Relaxed structures from a DFT study of one triplet O2 molecule in organosilicate glass (SiCOH) with two methyl groups to three Si (modelled as Si27C18O45H54)

They can include metastable forms, forms that only their symmetry keeps from distorting, and reference structures, such as a clean host or a free molecule. Many lattices were held, and may come from another functional. Learned potentials proposed many of the starting structures, and made any amorphous part.

A cell of the film with one added O2 (18 C, 54 H, 47 O and 27 Si atoms, net moment 2 μB), relaxed in r2SCAN+rVV10:
146
Lattice="12.579 0.0609 0.2249 0.062 11.8359 0.0011 0.2299 -0.0009 12.4264" pbc="T T T"
O 0.988 9.758 0.112
H 7.361 8.214 0.339
Si 2.506 9.23 0.337
O 8.216 11.194 0.296
O 11.957 0.13 0.421
H 2.97 4.249 0.381
C 6.506 8.891 0.443
Si 4.377 11.748 0.506
H 9.05 5.977 0.683
O 3.431 10.479 0.804
Si 2.199 2.002 1.006
O 3.646 1.271 1.073
H 6.025 6.131 1.146
H 5.765 8.408 1.089
C 10.884 9.43 1.097
Si 12.339 10.536 1.114
H 11.614 3.025 1.208
C 2.389 3.812 1.198
H 1.41 4.3 1.228
Si 7.041 10.492 1.18
O 5.794 11.542 1.249
H 5.556 4.433 1.348
H 10.685 6.259 1.304
H 2.107 6.997 1.313
H 9.988 9.954 1.434
H 9.917 4.68 1.518
C 9.734 5.758 1.51
H 4.398 5.721 1.705
C 2.544 7.942 1.653
H 11.052 8.565 1.745
C 5.45 5.439 1.77
H 3.563 7.745 1.997
H 2.902 4.024 2.139
O 1.228 1.444 2.171
O 0.231 10.829 2.423
H 9.03 1.894 2.494
H 1.974 8.287 2.523
O 7.625 10.277 2.681
Si 0.444 0.42 3.132
Si 9.008 6.27 3.119
O 8.526 7.818 3.052
O 7.719 5.32 3.45
Si 6.088 5.438 3.492
C 8.85 1.728 3.563
H 8.448 0.716 3.668
O 11.629 1.185 3.764
Si 8.216 9.245 3.786
H 10.531 10.08 3.833
H 8.087 2.443 3.884
H 2.864 5.39 3.866
O 4.377 10.829 3.992
O 3.959 9.681 4.069
H 1.111 5.382 4.161
O 5.483 4.175 4.313
O 10.092 6.09 4.332
O 5.692 6.804 4.307
O 1.365 0.146 4.436
Si 10.415 1.978 4.485
O 10.799 3.568 4.541
C 2.093 5.418 4.641
C 9.744 9.892 4.569
O 7.056 8.987 4.913
H 9.573 10.811 5.134
H 5.023 1.301 5.191
O 1.989 2.595 5.181
H 2.187 6.384 5.152
H 10.116 9.132 5.266
Si 10.36 4.887 5.384
Si 6.398 7.636 5.512
H 6.711 1.664 5.584
Si 1.613 1.112 5.708
C 5.673 1.842 5.884
Si 5.336 3.64 5.855
Si 2.308 4.054 5.856
O 10.324 1.468 6.039
O 9.022 4.562 6.244
O 7.578 6.745 6.181
O 3.841 4.017 6.411
O 11.566 5.308 6.389
H 7.381 11.071 6.445
O 2.797 0.541 6.638
O 0.268 1.121 6.586
O 5.304 7.969 6.643
O 6.413 4.434 6.787
H 11.65 9.362 6.848
H 5.538 1.414 6.88
H 12.669 7.92 6.909
Si 7.762 5.318 6.956
O 1.262 4.238 7.104
O 4.091 10.182 7.238
Si 11.367 1.595 7.273
H 8.773 10.383 7.297
H 8.411 0.288 7.365
C 7.988 11.144 7.353
C 12.076 8.608 7.519
Si 12.257 4.526 7.658
Si 2.934 11.192 7.736
O 11.45 3.113 7.822
O 1.525 10.422 7.793
Si 4.867 8.912 7.872
H 11.248 8.042 7.957
O 10.859 0.574 8.412
Si 0.499 9.423 8.559
C 8.084 5.614 8.742
O 6.146 9.447 8.708
H 4.168 2.876 8.845
O 3.896 8.077 8.843
Si 6.941 10.874 8.827
H 8.886 6.347 8.872
O 5.816 0.271 8.962
C 12.09 5.431 9.243
H 7.188 6.015 9.227
H 12.602 6.395 9.246
O 3.284 11.777 9.202
H 8.371 4.692 9.258
H 2.492 5.463 9.468
H 11.037 5.588 9.494
O 1.343 8.402 9.503
O 12.09 10.381 9.718
Si 11.428 11.846 9.845
Si 4.52 0.68 9.863
C 4.284 2.501 9.869
H 12.533 4.816 10.034
Si 2.791 7.846 10.009
H 7.934 2.073 10.114
O 7.804 10.801 10.202
H 5.131 3.025 10.324
O 12.443 1.08 10.428
H 3.373 2.759 10.417
C 2.704 6.045 10.371
H 3.668 5.706 10.766
O 10.173 11.741 10.84
C 7.922 1.69 11.14
H 1.932 5.818 11.114
Si 8.603 11.788 11.22
O 4.774 0.059 11.341
O 3.264 8.67 11.331
H 6.897 1.752 11.516
H 8.539 2.35 11.758
H 6.291 9.031 11.879
Si 12.689 1.419 12.002
O 1.708 1.616 12.008
H 12.01 3.805 12.05
H 10.649 2.72 12.364
H 10.929 9.072 12.504
C 11.715 2.88 12.555

A cell of the film with one added O2 (18 C, 54 H, 47 O and 27 Si atoms, net moment 2 μB), relaxed in r2SCAN+rVV10:
146
Lattice="12.579 0.0609 0.2249 0.062 11.8359 0.0011 0.2299 -0.0009 12.4264" pbc="T T T"
C 6.643 8.903 0.226
O 12.394 11.725 0.227
H 10.33 2.169 0.304
C 11.348 2.57 0.314
O 8.076 11.375 0.27
Si 2.554 9.17 0.423
O 0.934 9.292 0.403
Si 4.299 11.791 0.433
H 2.894 4.354 0.521
O 3.158 10.668 0.601
H 9.097 5.853 0.734
H 5.926 8.294 0.786
O 3.661 1.357 1.005
Si 2.195 2.059 1.002
C 10.743 9.559 1.015
Si 12.369 10.387 1.129
Si 6.983 10.488 1.099
H 6.095 6.12 1.159
C 2.363 3.852 1.335
H 5.607 4.427 1.34
H 9.939 10.249 1.283
O 5.626 11.383 1.254
H 11.612 2.788 1.355
H 10.704 6.238 1.375
H 1.38 4.321 1.45
H 10.011 4.63 1.632
C 9.775 5.697 1.58
H 4.447 5.723 1.663
H 10.683 8.679 1.658
C 5.493 5.432 1.761
H 2.613 7.13 1.796
C 3.047 8.133 1.86
H 4.129 8.037 1.98
O 1.237 1.373 2.112
H 2.925 4.003 2.26
O 0.14 10.82 2.432
H 9.002 1.978 2.51
O 7.571 10.22 2.591
H 2.661 8.601 2.773
O 8.509 7.782 3.031
Si 0.42 0.411 3.108
Si 9.002 6.24 3.156
O 12.507 7.665 3.241
O 7.712 5.292 3.494
Si 6.08 5.419 3.501
H 8.462 0.724 3.625
C 8.841 1.748 3.569
O 11.633 1.236 3.737
Si 8.172 9.224 3.725
H 10.466 10.12 3.753
H 8.067 2.429 3.936
H 2.853 5.43 3.937
H 1.091 5.324 4.154
O 5.445 4.152 4.295
O 5.669 6.773 4.328
O 12.647 8.167 4.347
O 1.331 0.139 4.419
O 10.061 6.099 4.397
Si 10.409 1.988 4.49
C 9.688 9.915 4.495
O 10.775 3.579 4.589
C 2.048 5.404 4.677
O 7.023 8.968 4.868
H 9.494 10.834 5.053
H 5.019 1.287 5.152
O 1.931 2.58 5.192
H 2.065 6.364 5.206
H 10.085 9.174 5.199
Si 10.341 4.892 5.441
Si 6.378 7.63 5.513
H 6.699 1.652 5.576
Si 1.576 1.087 5.705
Si 5.31 3.62 5.841
C 5.656 1.823 5.862
Si 2.274 4.03 5.876
O 10.318 1.434 6.03
O 7.56 6.748 6.193
O 9.007 4.567 6.309
O 3.815 3.981 6.407
O 11.555 5.308 6.438
H 7.361 11.039 6.391
O 2.774 0.523 6.621
O 0.242 1.068 6.603
O 5.299 7.978 6.657
O 6.385 4.429 6.763
H 5.508 1.385 6.85
H 11.641 9.302 6.91
Si 7.722 5.321 6.976
H 12.643 7.854 7.042
O 1.246 4.213 7.14
O 4.086 10.183 7.243
H 8.764 10.371 7.24
H 8.406 0.277 7.269
Si 11.344 1.563 7.28
C 7.981 11.135 7.288
C 12.064 8.58 7.619
Si 12.241 4.499 7.694
Si 2.929 11.192 7.737
O 11.431 3.084 7.815
O 1.525 10.415 7.821
Si 4.87 8.926 7.889
H 11.232 8.047 8.091
O 10.818 0.563 8.433
Si 0.504 9.434 8.617
O 6.158 9.474 8.707
H 4.124 2.896 8.775
C 7.984 5.617 8.771
Si 6.956 10.903 8.783
O 5.83 0.3 8.902
H 8.793 6.337 8.93
O 3.912 8.113 8.893
H 7.077 6.034 9.222
O 3.299 11.802 9.191
H 8.235 4.692 9.299
C 12.057 5.37 9.297
H 12.569 6.335 9.326
H 2.473 5.474 9.388
H 10.999 5.527 9.528
O 1.362 8.437 9.574
Si 4.545 0.722 9.814
C 4.298 2.54 9.797
O 12.101 10.416 9.76
H 8.018 2.097 9.916
Si 11.422 11.874 9.873
Si 2.8 7.83 10.046
H 12.482 4.74 10.085
O 7.843 10.868 10.145
H 5.162 3.079 10.197
C 2.7 6.014 10.313
O 12.428 1.146 10.408
H 3.414 2.802 10.388
H 3.665 5.648 10.68
O 10.189 11.77 10.907
C 7.983 1.794 10.969
H 1.936 5.759 11.055
Si 8.529 0.043 11.176
O 4.842 0.131 11.297
H 6.958 1.927 11.328
O 3.271 8.565 11.421
H 8.626 2.475 11.537
H 6.465 9.076 11.651
Si 12.746 1.351 11.996
O 1.707 1.797 11.973
H 11.575 3.512 12.184
H 10.806 9.243 12.405
H 7.797 8.323 12.546

A cell of the film with one added O2 (18 C, 54 H, 47 O and 27 Si atoms, net moment 2 μB), relaxed in r2SCAN+rVV10:
146
Lattice="12.579 0.0609 0.2249 0.062 11.8359 0.0011 0.2299 -0.0009 12.4264" pbc="T T T"
O 0.987 9.802 0.1
Si 2.491 9.235 0.331
O 8.213 11.159 0.318
H 2.959 4.218 0.361
H 7.33 8.187 0.386
O 11.92 0.141 0.458
C 6.483 8.876 0.478
Si 4.38 11.738 0.527
H 9.029 5.931 0.69
O 3.443 10.458 0.805
Si 2.186 1.976 1.015
O 3.634 1.25 1.105
H 11.576 3.025 1.133
H 5.728 8.409 1.119
C 10.898 9.404 1.105
Si 12.33 10.541 1.127
C 2.371 3.791 1.177
H 1.389 4.277 1.191
H 5.981 6.146 1.159
Si 7.033 10.474 1.209
H 10.663 6.211 1.312
H 2.066 6.995 1.28
O 5.793 11.534 1.279
H 5.513 4.448 1.359
H 9.991 9.903 1.449
H 9.888 4.637 1.539
C 9.71 5.716 1.521
C 2.487 7.94 1.641
H 4.357 5.735 1.724
H 11.088 8.536 1.744
C 5.41 5.453 1.784
H 3.493 7.743 2.022
H 2.872 4.019 2.121
O 1.209 1.442 2.186
O 0.228 10.822 2.438
H 9.02 1.854 2.502
H 1.883 8.276 2.492
O 7.623 10.264 2.708
O 8.522 7.803 3.043
Si 0.43 0.415 3.149
Si 8.983 6.25 3.121
O 7.684 5.317 3.458
Si 6.054 5.445 3.504
C 8.833 1.707 3.573
H 8.425 0.699 3.691
O 11.612 1.17 3.784
Si 8.226 9.223 3.798
H 10.545 10.055 3.836
H 8.072 2.432 3.879
H 2.823 5.358 3.859
O 4.312 10.189 4.004
H 1.081 5.424 4.207
O 5.444 4.181 4.32
O 10.058 6.074 4.343
O 5.669 6.811 4.324
O 3.371 9.507 4.392
O 1.351 0.149 4.454
Si 10.394 1.965 4.498
O 10.775 3.556 4.547
C 9.76 9.864 4.573
C 2.079 5.423 4.657
O 7.086 8.957 4.941
H 4.969 1.29 5.123
H 9.589 10.782 5.141
O 1.934 2.603 5.198
H 2.228 6.387 5.157
H 10.134 9.103 5.268
Si 10.33 4.87 5.393
H 6.656 1.632 5.54
Si 6.384 7.628 5.534
Si 1.582 1.116 5.728
C 5.617 1.809 5.836
Si 5.298 3.612 5.85
Si 2.276 4.057 5.872
O 10.298 1.468 6.056
O 7.526 6.707 6.224
O 8.992 4.538 6.251
O 3.81 3.996 6.422
O 11.532 5.298 6.397
H 7.367 11.059 6.459
O 0.236 1.104 6.606
O 5.283 8.006 6.642
O 2.774 0.565 6.661
H 0.238 7.83 6.654
H 11.802 9.327 6.718
H 5.471 1.358 6.82
O 6.388 4.373 6.795
Si 7.726 5.27 6.975
O 1.236 4.253 7.122
Si 11.339 1.592 7.292
O 4.082 10.217 7.274
H 8.762 10.375 7.309
H 8.401 0.281 7.368
C 12.172 8.582 7.431
C 7.978 11.137 7.365
Si 12.228 4.529 7.671
O 11.433 3.11 7.841
H 11.313 8.017 7.803
O 1.521 10.457 7.847
Si 2.927 11.228 7.771
Si 4.852 8.934 7.885
O 10.822 0.58 8.434
Si 0.495 9.408 8.538
O 6.131 9.456 8.729
C 8.047 5.539 8.765
O 3.877 8.083 8.839
Si 6.936 10.878 8.845
H 4.213 2.912 8.893
H 8.825 6.295 8.909
O 5.824 0.286 8.982
C 12.052 5.446 9.248
H 12.559 6.412 9.242
O 3.289 11.828 9.227
H 8.366 4.617 9.26
H 7.14 5.9 9.262
H 2.479 5.461 9.458
H 10.998 5.6 9.498
O 1.324 8.394 9.503
O 12.014 10.318 9.662
Si 11.407 11.801 9.842
Si 4.537 0.704 9.892
C 4.323 2.528 9.914
H 12.498 4.841 10.045
Si 2.774 7.842 10.005
H 7.969 2.082 10.178
O 7.799 10.797 10.219
O 12.469 0.984 10.427
H 5.172 3.04 10.377
C 2.692 6.04 10.362
H 3.412 2.79 10.461
H 3.656 5.7 10.755
O 10.172 11.714 10.864
H 1.922 5.81 11.106
C 7.935 1.673 11.194
Si 8.602 11.767 11.248
O 3.245 8.666 11.327
O 4.787 0.069 11.365
H 6.903 1.734 11.553
H 8.543 2.313 11.841
H 6.279 9.017 11.908
Si 12.69 1.383 11.991
O 1.709 1.561 12.018
H 12.107 3.793 11.992
H 10.681 2.773 12.214
C 11.738 2.884 12.474
H 10.949 9.053 12.509

A cell of the film with one added O2 (18 C, 54 H, 47 O and 27 Si atoms, net moment 2 μB), relaxed in r2SCAN+rVV10:
146
Lattice="12.579 0.0609 0.2249 0.062 11.8359 0.0011 0.2299 -0.0009 12.4264" pbc="T T T"
O 0.987 9.732 0.136
O 8.218 11.195 0.323
H 2.928 4.251 0.372
H 7.343 8.204 0.389
C 6.502 8.901 0.445
Si 2.521 9.245 0.355
O 11.962 0.109 0.455
Si 4.398 11.783 0.506
H 8.991 5.941 0.672
O 3.424 10.528 0.759
Si 2.2 1.996 1.018
O 3.667 1.303 1.081
H 5.714 8.44 1.05
C 10.893 9.41 1.148
Si 12.348 10.516 1.149
H 11.603 3.004 1.173
C 2.358 3.812 1.195
H 1.373 4.288 1.232
H 5.985 6.198 1.156
Si 7.039 10.492 1.202
H 5.526 4.494 1.326
H 10.629 6.245 1.269
O 5.794 11.544 1.28
H 9.885 4.655 1.497
C 9.688 5.731 1.491
H 2.157 7.059 1.452
H 9.993 9.94 1.462
H 4.36 5.768 1.704
C 2.604 8.02 1.729
C 5.414 5.492 1.766
H 11.056 8.559 1.815
H 2.877 4.036 2.131
H 3.631 7.839 2.057
O 1.251 1.424 2.194
H 9.053 1.86 2.491
O 0.256 10.812 2.451
H 2.055 8.411 2.593
O 7.623 10.263 2.701
O 8.514 7.8 3.042
Si 8.977 6.247 3.105
Si 0.462 0.406 3.157
O 7.679 5.312 3.446
Si 6.049 5.45 3.489
C 8.866 1.709 3.561
H 8.459 0.7 3.676
O 11.643 1.167 3.781
H 2.808 5.384 3.849
Si 8.22 9.222 3.794
H 10.542 10.051 3.845
H 8.103 2.431 3.869
H 1.056 5.374 4.146
O 5.421 4.175 4.273
O 10.064 6.06 4.314
O 5.673 6.798 4.343
O 1.37 0.135 4.471
Si 10.424 1.962 4.493
O 10.813 3.552 4.546
C 2.039 5.417 4.625
C 9.752 9.86 4.576
O 7.076 8.958 4.935
H 4.95 1.286 5.106
H 2.131 6.386 5.127
H 9.578 10.779 5.142
O 1.927 2.599 5.188
H 10.121 9.101 5.276
Si 10.333 4.865 5.374
H 6.64 1.643 5.497
Si 6.394 7.623 5.543
Si 1.592 1.115 5.737
C 5.603 1.815 5.805
Si 5.279 3.618 5.808
Si 2.259 4.061 5.847
O 10.317 1.46 6.048
O 8.981 4.515 6.201
O 7.549 6.711 6.227
O 3.797 4.012 6.386
O 11.508 5.311 6.404
H 7.4 11.063 6.457
O 0.248 1.105 6.617
H 0.327 7.883 6.631
O 2.788 0.583 6.676
O 6.372 4.385 6.741
O 5.305 8 6.664
H 11.807 9.321 6.74
H 5.474 1.373 6.796
Si 7.726 5.251 6.942
O 1.224 4.262 7.102
Si 11.348 1.592 7.293
O 4.09 10.217 7.26
H 8.793 10.4 7.325
H 8.421 0.304 7.358
C 12.223 8.579 7.431
C 8.004 11.158 7.365
Si 12.22 4.536 7.666
O 11.43 3.114 7.834
H 11.402 7.952 7.788
Si 2.946 11.234 7.773
Si 4.869 8.947 7.891
O 1.538 10.47 7.854
O 10.831 0.584 8.439
Si 0.52 9.415 8.547
C 8.06 5.449 8.736
O 6.147 9.489 8.727
Si 6.948 10.913 8.837
O 5.837 0.324 8.95
H 4.18 2.927 8.859
H 8.937 6.082 8.89
O 3.902 8.11 8.864
H 8.249 4.481 9.212
H 7.212 5.924 9.241
O 3.315 11.824 9.232
C 12.065 5.438 9.255
H 12.565 6.408 9.252
H 2.494 5.474 9.439
H 11.015 5.58 9.53
O 1.349 8.411 9.522
O 9.497 8.481 9.538
O 12.033 10.326 9.666
Si 11.418 11.806 9.846
Si 4.557 0.734 9.873
C 4.317 2.554 9.881
H 12.532 4.827 10.035
Si 2.796 7.848 10.023
H 8.013 2.104 10.159
O 7.788 10.846 10.226
H 5.171 3.08 10.32
O 12.471 0.997 10.437
H 3.416 2.81 10.447
C 2.711 6.041 10.35
H 3.676 5.694 10.736
O 9.438 8.163 10.718
O 10.182 11.704 10.865
H 1.943 5.804 11.094
C 7.974 1.714 11.182
O 4.837 0.121 11.349
Si 8.614 11.799 11.251
O 3.266 8.642 11.363
H 6.941 1.789 11.536
H 8.587 2.36 11.819
H 6.343 9.049 11.858
Si 12.702 1.374 12.005
O 1.718 1.579 12.024
H 12.053 3.768 12.015
H 10.667 2.708 12.3
C 11.73 2.852 12.518
H 10.951 9.03 12.562

A cell of the film with one added O2 (18 C, 54 H, 47 O and 27 Si atoms, net moment 2 μB), relaxed in r2SCAN+rVV10:
146
Lattice="12.579 0.0609 0.2249 0.062 11.8359 0.0011 0.2299 -0.0009 12.4264" pbc="T T T"
O 1.02 9.827 0.064
Si 2.514 9.247 0.331
O 11.942 0.157 0.449
H 2.988 4.228 0.378
H 7.359 8.242 0.354
C 6.52 8.94 0.442
O 8.25 11.216 0.37
Si 4.405 11.768 0.526
H 8.845 5.91 0.615
O 3.487 10.468 0.76
Si 2.197 1.996 1.035
H 5.733 8.462 1.035
O 3.637 1.254 1.13
H 10.513 6.23 1.116
C 10.936 9.409 1.081
Si 12.364 10.553 1.103
H 11.59 3.054 1.17
C 2.407 3.807 1.203
H 1.435 4.309 1.239
Si 7.057 10.511 1.233
H 5.524 4.611 1.331
H 5.92 6.332 1.279
O 5.812 11.566 1.292
H 9.793 4.639 1.399
C 9.59 5.713 1.394
H 2.038 7.07 1.408
H 10.028 9.901 1.432
C 2.496 8.019 1.704
H 11.133 8.538 1.713
C 5.38 5.569 1.843
H 4.317 5.81 1.807
H 2.933 4.019 2.137
H 3.507 7.813 2.069
O 1.208 1.463 2.199
O 0.284 10.814 2.41
H 9.019 1.803 2.48
H 1.926 8.424 2.549
O 7.607 10.258 2.742
Si 8.965 6.239 3.04
O 8.521 7.798 2.995
Si 0.451 0.402 3.143
O 7.679 5.317 3.45
Si 6.051 5.442 3.543
C 8.839 1.693 3.556
H 8.414 0.697 3.71
O 11.606 1.099 3.773
H 8.094 2.441 3.847
H 2.89 5.371 3.842
Si 8.244 9.196 3.796
H 10.542 10.096 3.796
H 1.14 5.418 4.145
O 10.101 6.041 4.203
O 5.448 4.128 4.28
O 1.366 0.144 4.455
Si 10.411 1.944 4.465
O 10.842 3.524 4.456
O 5.699 6.746 4.468
C 9.79 9.837 4.547
C 2.125 5.427 4.621
O 7.151 8.891 4.974
H 4.95 1.24 5.111
H 2.25 6.391 5.127
O 1.94 2.608 5.173
H 10.214 9.055 5.187
H 9.609 10.718 5.169
Si 10.369 4.85 5.267
H 6.646 1.58 5.493
Si 6.449 7.592 5.634
Si 1.588 1.127 5.72
C 5.612 1.762 5.808
Si 5.309 3.567 5.814
Si 2.299 4.061 5.839
O 10.303 1.492 6.037
O 9.012 4.496 6.08
O 11.545 5.305 6.292
O 3.831 3.978 6.399
O 7.58 6.676 6.359
H 7.377 11.005 6.508
O 0.237 1.125 6.591
O 2.777 0.595 6.667
O 6.426 4.32 6.733
H 0.222 7.928 6.653
O 5.367 8.039 6.732
H 5.484 1.321 6.799
H 11.787 9.43 6.754
Si 7.796 5.162 6.94
O 1.245 4.284 7.075
Si 11.343 1.63 7.272
O 4.092 10.244 7.27
H 8.447 0.219 7.381
C 12.161 8.669 7.449
H 8.747 10.302 7.379
C 7.99 11.093 7.411
Si 12.233 4.574 7.594
O 11.438 3.158 7.795
H 11.303 8.098 7.816
Si 2.948 11.266 7.782
Si 4.853 8.977 7.931
O 1.54 10.503 7.89
O 10.824 0.646 8.439
Si 0.49 9.471 8.568
C 8.245 5.142 8.727
O 3.83 8.125 8.834
O 6.079 9.531 8.835
H 4.253 2.989 8.906
H 9.031 4.4 8.904
Si 6.939 10.923 8.899
O 5.868 0.37 8.994
C 12.032 5.539 9.139
H 8.604 6.116 9.074
H 12.619 6.459 9.146
O 3.273 0.042 9.225
H 7.381 4.864 9.334
H 10.983 5.793 9.311
H 2.394 5.494 9.378
O 1.295 8.446 9.541
O 12.01 10.391 9.683
Si 4.569 0.772 9.896
C 4.335 2.594 9.926
Si 11.405 11.877 9.852
H 12.368 4.921 9.978
Si 2.741 7.851 10.006
H 7.956 2.161 10.258
C 2.61 6.041 10.302
O 7.798 10.862 10.278
O 12.47 1.057 10.435
H 3.407 2.842 10.45
H 5.167 3.106 10.421
O 6.152 6.974 10.369
H 3.551 5.654 10.704
O 10.171 11.801 10.876
H 1.817 5.817 11.024
O 6.062 6.035 11.152
C 7.93 1.739 11.269
Si 8.61 11.836 11.298
O 4.822 0.141 11.37
O 3.255 8.609 11.351
H 6.901 1.789 11.636
H 8.54 2.374 11.919
H 6.355 9.124 11.864
Si 12.704 1.42 12.006
O 1.724 1.594 12.032
H 12.127 3.826 12.031
H 10.698 2.808 12.246
C 11.755 2.916 12.51
H 10.984 9.064 12.483

A cell of the film with one added O2 (18 C, 54 H, 47 O and 27 Si atoms, net moment 2 μB), relaxed in r2SCAN+rVV10:
146
Lattice="12.579 0.0609 0.2249 0.062 11.8359 0.0011 0.2299 -0.0009 12.4264" pbc="T T T"
O 1.02 9.832 0.066
Si 2.512 9.243 0.328
H 2.993 4.22 0.38
H 7.363 8.234 0.355
C 6.524 8.933 0.438
O 8.252 11.212 0.366
O 11.938 0.157 0.456
Si 4.405 11.761 0.527
H 8.846 5.901 0.615
O 3.491 10.458 0.762
Si 2.198 1.989 1.039
H 5.734 8.458 1.028
O 3.635 1.244 1.138
H 10.514 6.229 1.114
C 10.938 9.407 1.084
Si 12.364 10.553 1.107
H 11.592 3.055 1.164
C 2.411 3.8 1.205
H 1.439 4.304 1.24
Si 7.06 10.505 1.229
H 5.532 4.604 1.334
H 5.924 6.327 1.279
O 5.814 11.559 1.289
H 9.8 4.636 1.403
C 9.593 5.709 1.394
H 2.028 7.063 1.396
H 10.029 9.897 1.437
C 2.49 8.01 1.696
H 11.136 8.534 1.713
C 5.385 5.563 1.845
H 4.322 5.802 1.806
H 2.936 4.013 2.14
H 3.5 7.798 2.059
O 1.206 1.463 2.203
O 0.283 10.813 2.415
H 9.014 1.796 2.484
H 1.923 8.413 2.543
O 7.611 10.255 2.738
Si 8.968 6.237 3.039
O 8.521 7.796 2.992
Si 0.449 0.402 3.148
O 7.684 5.315 3.451
Si 6.056 5.441 3.545
C 8.835 1.688 3.561
H 8.413 0.691 3.717
O 11.603 1.098 3.778
H 2.897 5.374 3.844
Si 8.247 9.194 3.793
H 10.548 10.091 3.797
H 8.089 2.434 3.851
H 1.149 5.434 4.154
O 10.104 6.044 4.202
O 5.453 4.128 4.285
O 1.365 0.147 4.46
Si 10.407 1.944 4.468
O 10.836 3.525 4.453
O 5.703 6.746 4.468
C 9.793 9.833 4.546
C 2.136 5.434 4.626
O 7.155 8.892 4.972
H 4.954 1.242 5.118
H 2.271 6.396 5.133
O 1.944 2.614 5.171
H 10.213 9.051 5.188
H 9.611 10.715 5.168
Si 10.37 4.852 5.267
H 6.649 1.581 5.503
Si 6.451 7.595 5.634
Si 1.589 1.134 5.722
C 5.616 1.764 5.815
Si 5.313 3.569 5.82
Si 2.304 4.065 5.841
O 10.302 1.498 6.041
O 9.015 4.503 6.085
O 11.551 5.305 6.287
O 3.835 3.979 6.404
O 7.58 6.681 6.363
H 7.372 11.014 6.504
O 0.237 1.139 6.592
H 0.226 7.926 6.646
O 2.776 0.604 6.671
O 6.429 4.324 6.739
O 5.366 8.046 6.728
H 11.793 9.429 6.741
H 5.485 1.324 6.806
Si 7.798 5.168 6.945
O 1.248 4.286 7.075
Si 11.344 1.638 7.276
O 4.086 10.248 7.266
H 8.447 0.221 7.38
C 12.163 8.669 7.439
H 8.738 10.303 7.376
C 7.986 11.097 7.408
Si 12.235 4.579 7.593
O 11.437 3.166 7.8
H 11.303 8.099 7.802
Si 2.945 11.269 7.781
Si 4.85 8.982 7.927
O 1.534 10.51 7.886
O 10.827 0.652 8.44
Si 0.487 9.472 8.56
C 8.248 5.15 8.732
O 3.828 8.128 8.828
O 6.074 9.537 8.833
H 4.24 2.989 8.912
H 9.037 4.411 8.907
Si 6.935 10.929 8.897
O 5.864 0.375 8.995
C 12.033 5.549 9.134
H 8.604 6.125 9.08
H 12.622 6.468 9.141
O 3.27 0.038 9.228
H 7.387 4.867 9.341
H 10.984 5.807 9.302
H 2.39 5.495 9.371
O 1.294 8.449 9.534
O 12.002 10.387 9.675
Si 4.564 0.772 9.899
C 4.324 2.593 9.93
Si 11.405 11.876 9.851
H 12.364 4.934 9.976
Si 2.739 7.853 9.999
H 7.957 2.169 10.267
C 2.607 6.042 10.295
O 7.798 10.869 10.273
O 12.476 1.048 10.438
H 5.153 3.107 10.427
O 6.106 6.955 10.361
H 3.395 2.837 10.455
H 3.546 5.653 10.699
O 10.171 11.805 10.875
H 1.813 5.82 11.017
O 6.017 6.013 11.138
C 7.931 1.742 11.275
O 3.25 8.61 11.346
Si 8.611 11.838 11.297
O 4.819 0.139 11.372
H 6.903 1.794 11.643
H 8.543 2.374 11.928
H 6.364 9.117 11.858
Si 12.706 1.415 12.008
O 1.726 1.586 12.037
H 12.14 3.823 12.025
H 10.705 2.813 12.235
C 11.761 2.915 12.505
H 10.986 9.065 12.485
